Relaxed structures from a DFT study of these cases:
- Ir (Fm-3m)
- pseudomorphic Ir on Ta(100)

They can include metastable forms and reference structures, such as a clean host or a free molecule. Learned potentials proposed many of the starting structures, and made any amorphous part.

Whole layers (IrTa10), relaxed in r2SCAN+rVV10 with the first 2 atoms held:
11
Lattice="3.2942 0 0 0 3.2942 0 0 0 36.8" pbc="T T F"
Ta 0 0 2
Ta 1.647 1.647 3.647
Ta 0 0 5.259
Ta 1.647 1.647 6.95
Ta 0 0 8.584
Ta 1.647 1.647 10.225
Ta 0 0 11.897
Ta 1.647 1.647 13.54
Ta 0 0 15.1
Ta 1.647 1.647 16.854
Ir 0 0 18.057

Whole layers (IrTa10), relaxed in PBEsol with the first 2 atoms held:
11
Lattice="3.2815 0 0 0 3.2815 0 0 0 36.6579" pbc="T T F"
Ta 0 0 1.992
Ta 1.641 1.641 3.633
Ta 0 0 5.236
Ta 1.641 1.641 6.921
Ta 0 0 8.544
Ta 1.641 1.641 10.177
Ta 0 0 11.84
Ta 1.641 1.641 13.476
Ta 0 0 15.036
Ta 1.64 1.64 16.784
Ir 3.281 3.281 17.988

Whole layers (IrTa10), relaxed in rev-vdW-DF2 with the first 2 atoms held:
11
Lattice="3.3005 0 0 0 3.3005 0 0 0 36.8703" pbc="T T F"
Ta 0 0 2.004
Ta 1.65 1.65 3.654
Ta 0 0 5.268
Ta 1.65 1.65 6.963
Ta 0 0 8.596
Ta 1.65 1.65 10.238
Ta 0 0 11.911
Ta 1.65 1.65 13.557
Ta 0 0 15.125
Ta 1.65 1.65 16.884
Ir 0 0 18.099

Whole layers (IrTa10), relaxed in RPBE with the first 2 atoms held:
11
Lattice="3.3392 0 0 0 3.3392 0 0 0 37.3027" pbc="T T F"
Ta 0 0 2.027
Ta 1.67 1.67 3.697
Ta 0 0 5.331
Ta 1.67 1.67 7.043
Ta 0 0 8.698
Ta 1.67 1.67 10.362
Ta 0 0 12.055
Ta 1.67 1.67 13.722
Ta 0 0 15.302
Ta 1.67 1.67 17.08
Ir 0 0 18.294

Whole layers (Ir2Ta10), relaxed in r2SCAN+rVV10 with the first 2 atoms held:
12
Lattice="3.2942 0 0 0 3.2942 0 0 0 36.8" pbc="T T F"
Ta 0 0 2
Ta 1.647 1.647 3.647
Ta 0 0 5.257
Ta 1.647 1.647 6.95
Ta 0 0 8.586
Ta 1.647 1.647 10.226
Ta 0 0 11.899
Ta 1.647 1.647 13.532
Ta 0 0 15.126
Ta 1.647 1.647 16.818
Ir 0 0 18.26
Ir 1.647 1.647 19.362

Whole layers (Ir2Ta10), relaxed in PBEsol with the first 2 atoms held:
12
Lattice="3.2815 0 0 0 3.2815 0 0 0 36.6579" pbc="T T F"
Ta 0 0 1.992
Ta 1.641 1.641 3.633
Ta 0 0 5.235
Ta 1.641 1.641 6.922
Ta 0 0 8.548
Ta 1.641 1.641 10.179
Ta 0 0 11.844
Ta 1.641 1.641 13.471
Ta 0 0 15.061
Ta 1.641 1.641 16.749
Ir 3.281 3.281 18.193
Ir 1.64 1.64 19.302

Whole layers (Ir2Ta10), relaxed in rev-vdW-DF2 with the first 2 atoms held:
12
Lattice="3.3005 0 0 0 3.3005 0 0 0 36.8703" pbc="T T F"
Ta 0 0 2.004
Ta 1.65 1.65 3.654
Ta 0 0 5.267
Ta 1.651 1.651 6.962
Ta 0 0 8.596
Ta 1.651 1.651 10.237
Ta 0.001 0.001 11.91
Ta 1.651 1.651 13.546
Ta 0.001 0.001 15.144
Ta 1.651 1.651 16.84
Ir 0.001 0.001 18.282
Ir 1.651 1.651 19.415

Whole layers (Ir2Ta10), relaxed in RPBE with the first 2 atoms held:
12
Lattice="3.3392 0 0 0 3.3392 0 0 0 37.3027" pbc="T T F"
Ta 0 0 2.027
Ta 1.67 1.67 3.697
Ta 0 0 5.33
Ta 1.67 1.67 7.043
Ta 0 0 8.7
Ta 1.67 1.67 10.362
Ta 0 0 12.057
Ta 1.67 1.67 13.715
Ta 0 0 15.327
Ta 1.67 1.67 17.047
Ir 0 0 18.505
Ir 1.67 1.67 19.621

Whole layers (Ir3Ta10, net moment 1.1 μB), relaxed in r2SCAN+rVV10 with the first 2 atoms held:
13
Lattice="3.2942 0 0 0 3.2942 0 0 0 36.8" pbc="T T F"
Ta 0 0 2
Ta 1.647 1.647 3.647
Ta 0 0 5.257
Ta 1.647 1.647 6.951
Ta 0 0 8.585
Ta 1.647 1.647 10.226
Ta 0 0 11.895
Ta 1.647 1.647 13.531
Ta 0 0 15.129
Ta 1.647 1.647 16.864
Ir 0 0 18.178
Ir 1.647 1.647 19.803
Ir 0 0 20.799

Whole layers (Ir3Ta10), relaxed in PBEsol with the first 2 atoms held:
13
Lattice="3.2815 0 0 0 3.2815 0 0 0 36.6579" pbc="T T F"
Ta 0 0 1.992
Ta 1.641 1.641 3.633
Ta 0 0 5.234
Ta 1.641 1.641 6.922
Ta 0 0 8.545
Ta 1.641 1.641 10.176
Ta 0 0 11.839
Ta 1.641 1.641 13.467
Ta 0 0 15.069
Ta 1.641 1.641 16.78
Ir 0 0 18.139
Ir 1.64 1.64 19.616
Ir 3.281 3.281 20.733

Whole layers (Ir3Ta10), relaxed in rev-vdW-DF2 with the first 2 atoms held:
13
Lattice="3.3005 0 0 0 3.3005 0 0 0 36.8703" pbc="T T F"
Ta 0 0 2.004
Ta 1.65 1.65 3.654
Ta 3.3 3.3 5.267
Ta 1.648 1.648 6.964
Ta 3.297 3.297 8.596
Ta 1.645 1.645 10.238
Ta 3.294 3.294 11.91
Ta 1.643 1.643 13.548
Ta 3.292 3.292 15.158
Ta 1.641 1.641 16.881
Ir 3.291 3.291 18.235
Ir 1.641 1.641 19.745
Ir 3.291 3.291 20.864

Whole layers (Ir3Ta10, net moment 0.6 μB), relaxed in RPBE with the first 2 atoms held:
13
Lattice="3.3392 0 0 0 3.3392 0 0 0 37.3027" pbc="T T F"
Ta 0 0 2.027
Ta 1.67 1.67 3.697
Ta 0 0 5.33
Ta 1.67 1.67 7.044
Ta 0 0 8.699
Ta 1.67 1.67 10.362
Ta 0 0 12.054
Ta 1.67 1.67 13.713
Ta 0 0 15.333
Ta 1.67 1.67 17.088
Ir 0 0 18.42
Ir 1.67 1.67 20.035
Ir 0 0 21.073

Whole layers (IrTa10), relaxed in r2SCAN+rVV10 with the first 2 atoms held:
11
Lattice="3.2942 0 0 0 3.2942 0 0 0 36.8" pbc="T T F"
Ta 0 0 2
Ta 1.647 1.647 3.647
Ta 0 0 5.257
Ta 1.647 1.647 6.953
Ta 0 0 8.58
Ta 1.647 1.647 10.222
Ta 0 0 11.901
Ta 1.647 1.647 13.493
Ta 0 0 15.068
Ir 1.647 1.647 16.74
Ta 0 0 17.923

Whole layers (IrTa10), relaxed in PBEsol with the first 2 atoms held:
11
Lattice="3.2815 0 0 0 3.2815 0 0 0 36.6579" pbc="T T F"
Ta 0 0 1.992
Ta 1.641 1.641 3.633
Ta 0 0 5.235
Ta 1.641 1.641 6.926
Ta 0 0 8.539
Ta 1.641 1.641 10.175
Ta 0 0 11.848
Ta 1.64 1.64 13.429
Ta 0 0 15.018
Ir 1.64 1.64 16.66
Ta 3.281 3.281 17.876

Whole layers (IrTa10), relaxed in rev-vdW-DF2 with the first 2 atoms held:
11
Lattice="3.3005 0 0 0 3.3005 0 0 0 36.8703" pbc="T T F"
Ta 0 0 2.004
Ta 1.65 1.65 3.654
Ta 0 0 5.268
Ta 1.65 1.65 6.967
Ta 0 0 8.59
Ta 1.65 1.65 10.234
Ta 0.001 0.001 11.917
Ta 1.651 1.651 13.509
Ta 0.001 0.001 15.1
Ir 1.65 1.65 16.767
Ta 0 0 17.982

Whole layers (IrTa10), relaxed in RPBE with the first 2 atoms held:
11
Lattice="3.3392 0 0 0 3.3392 0 0 0 37.3027" pbc="T T F"
Ta 0 0 2.027
Ta 1.67 1.67 3.697
Ta 0 0 5.33
Ta 1.67 1.67 7.047
Ta 0 0 8.694
Ta 1.67 1.67 10.36
Ta 0 0 12.062
Ta 1.67 1.67 13.676
Ta 0 0 15.276
Ir 1.67 1.67 16.972
Ta 0 0 18.164
